Relaxed structures: Mg4HfN4

In Mg4HfN4, one N atom in 16 was replaced by C or O. All runs used one cell of 36 atoms, in which the atoms and the lattice relaxed.

C substituting for N in Mg4HfN4 (P-43m), 1 in 16, spin-polarized, relaxed in PBEsol (VASP):
{"group": "R3m", "cell": {"a": 13.819, "c": 8.548}, "sites": [["C", "3a", 0, 0, 0.7435], ["Hf", "3a", 0, 0, 0.4843], ["Hf", "9b", 0.0004, 0.5002, 0.5026], ["Mg", "3a", 0, 0, 0.002], ["Mg", "9b", 0.0843, 0.1685, 0.1648], ["Mg", "9b", 0.1674, 0.3347, 0.3307], ["Mg", "9b", 0.1715, 0.0857, 0.8412], ["Mg", "18c", 0.0015, 0.2494, 0.5009], ["N", "9b", 0.0851, 0.1702, 0.4105], ["N", "9b", 0.1661, 0.083, 0.0862], ["N", "9b", 0.1674, 0.3348, 0.086], ["N", "18c", 0.0834, 0.4153, 0.4165]]}

O substituting for N in Mg4HfN4 (P-43m), 1 in 16, relaxed in PBEsol (VASP):
{"group": "R3m", "cell": {"a": 13.799, "c": 8.531}, "sites": [["Hf", "3a", 0, 0, 0.4902], ["Hf", "9b", 0.0005, 0.5002, 0.5011], ["Mg", "3a", 0, 0, 0.0053], ["Mg", "9b", 0.0838, 0.1676, 0.166], ["Mg", "9b", 0.1673, 0.3347, 0.3308], ["Mg", "9b", 0.1698, 0.0849, 0.8394], ["Mg", "18c", 0.0009, 0.2509, 0.4993], ["N", "9b", 0.0833, 0.1667, 0.4141], ["N", "9b", 0.1653, 0.0826, 0.0825], ["N", "9b", 0.1669, 0.3338, 0.0851], ["N", "18c", 0.0856, 0.4178, 0.4148], ["O", "3a", 0, 0, 0.7631]]}
